Relaxed structures from a DFT study of a free-standing (-101) film of 8 cation layers cut from monoclinic (P21/c) ZrO2; with 1 × (3 O replaced by 2 N) on each face per 35 Å² cell

They can include metastable forms, forms that only their symmetry keeps from distorting, and reference structures, such as a clean host or a free molecule. Many lattices were held, and may come from another functional. Learned potentials proposed many of the starting structures, and made any amorphous part.

A film (4 N, 26 O and 16 Zr atoms), relaxed in r2SCAN+rVV10:
46
Lattice="5.2336 0 0 0 6.7597 0 0 0 28.9" pbc="T T F"
O 3.177 4.427 7.025
O 4.038 1.108 7.386
O 1.503 0.988 7.514
Zr 2.84 6.221 7.814
Zr 2.757 2.684 7.883
O 0.933 3.166 8.636
Zr 0.14 1.104 9.065
O 1.353 5.881 9.295
N 3.984 6.194 9.493
N 3.806 2.683 9.689
Zr 5.081 4.419 9.857
O 1.501 1.302 10.684
Zr 2.437 6.162 11.138
O 1.314 4.179 11.359
Zr 2.82 2.626 11.643
O 3.902 4.558 11.636
O 3.697 0.772 12.075
O 1.042 6.3 12.708
Zr 0.222 4.383 13.229
O 1.307 2.417 13.346
O 3.959 2.829 13.552
Zr 5.053 0.897 13.695
O 4.224 5.746 14.171
O 1.607 4.532 14.728
Zr 2.436 2.621 15.205
O 1.342 0.69 15.347
O 3.922 1.101 15.553
Zr 2.839 5.896 15.669
O 3.66 3.978 16.191
O 1.082 2.746 16.826
Zr 0.204 0.89 17.257
O 1.287 5.719 17.262
O 3.932 6.099 17.54
Zr 5.055 4.114 17.76
O 4.12 2.216 18.215
Zr 2.466 5.859 19.043
N 1.19 0.835 19.209
N 1.37 4.085 19.407
O 3.973 4.397 19.604
Zr 2.759 2.415 19.835
O 3.553 0.353 20.262
Zr 0.142 0.834 21.017
Zr 0.226 4.057 21.085
O 4.122 2.532 21.385
O 1.423 2.408 21.513
O 0.561 5.852 21.875
